Relaxed structures: I41/amd Sn(100) on Pm-3m YPd3(111)

3 cells of Sn(100) on 2 of YPd3(111), with [010] along [10-1]; the film is strained by +4.7% and −1.1% in the plane and −1.6% along its normal. The learned potential PET-MAD placed the film on the substrate, for up to three pairs of terminations. DFT then relaxed up to 6 Å on each side of the interface, with the rest of the substrate held and the rest of the film rigid, and the same atoms of each slab alone.

The interface (Pd30Sn24Y10), relaxed in r2SCAN+rVV10:
64
Lattice="5.7742 0 0 0 10.0012 0 0 0 33.6" pbc="T T F"
Y 0.001 3.341 6.541
Y 2.888 8.342 6.541
Pd 1.441 0.837 6.65
Pd 4.325 0.841 6.65
Pd 2.886 3.338 6.65
Pd 1.438 5.841 6.65
Pd 4.328 5.838 6.65
Pd 5.773 8.339 6.65
Pd 1.431 2.51 8.931
Pd 4.341 2.512 8.931
Pd 5.771 4.99 8.931
Pd 1.454 7.513 8.931
Pd 4.318 7.51 8.931
Pd 2.884 9.991 8.931
Y 5.77 0.002 8.95
Y 2.882 5.003 8.95
Pd 0 1.667 11.287
Y 2.887 1.667 11.287
Pd 1.444 4.167 11.287
Pd 4.331 4.167 11.287
Y 0 6.668 11.287
Pd 2.887 6.668 11.287
Pd 1.444 9.168 11.287
Pd 4.331 9.168 11.287
Y 0 3.325 13.598
Y 2.888 8.328 13.577
Pd 1.431 0.824 13.663
Pd 4.345 0.823 13.663
Pd 2.888 3.342 13.664
Pd 1.461 5.823 13.651
Pd 4.314 5.823 13.651
Pd 0 8.353 13.666
Pd 0.001 5.071 15.945
Pd 1.472 2.481 16.007
Pd 4.304 2.481 16.008
Pd 1.417 7.487 15.982
Pd 4.361 7.487 15.984
Pd 2.889 9.991 15.963
Y 0.002 0.008 16.074
Y 2.889 4.993 16.056
Sn 0.003 3.507 18.07
Sn 2.888 8.23 18.087
Sn 2.887 1.473 18.181
Sn 0.003 6.74 18.183
Sn 0.001 0.573 19.236
Sn 2.893 4.45 19.214
Sn 2.901 8.858 21.036
Sn 0.009 2.991 21.134
Sn 0.01 6.139 21.112
Sn 2.896 2.05 21.186
Sn 2.897 5.896 21.701
Sn 0.015 9.094 21.699
Sn 0.011 0.497 24.251
Sn 2.902 1.138 24.251
Sn 0.011 3.831 24.251
Sn 2.902 4.472 24.251
Sn 0.011 7.165 24.251
Sn 2.902 7.806 24.251
Sn 2.892 2.078 27.075
Sn 0.005 2.899 27.078
Sn 2.892 5.412 27.075
Sn 0.005 6.233 27.078
Sn 2.892 8.745 27.075
Sn 0.005 9.567 27.078

The strained slab of I41/amd Sn(100) alone (Sn24), relaxed in r2SCAN+rVV10:
24
Lattice="5.7742 0 0 0 10.0012 0 0 0 21.6" pbc="T T F"
Sn 2.901 0.529 6.668
Sn 0.014 1.09 6.665
Sn 2.901 3.861 6.668
Sn 0.013 4.425 6.663
Sn 2.907 7.194 6.669
Sn 0.02 7.756 6.663
Sn 0.017 6.144 9.249
Sn 0.017 9.478 9.25
Sn 2.901 2.145 9.252
Sn 0.014 2.811 9.25
Sn 2.904 5.479 9.253
Sn 2.904 8.814 9.253
Sn 0.016 0.487 12.156
Sn 2.907 1.129 12.156
Sn 0.016 3.821 12.156
Sn 2.907 4.463 12.156
Sn 0.016 7.155 12.156
Sn 2.907 7.796 12.156
Sn 2.897 2.068 14.98
Sn 0.01 2.89 14.984
Sn 2.897 5.402 14.98
Sn 0.01 6.223 14.984
Sn 2.897 8.736 14.98
Sn 0.01 9.557 14.984
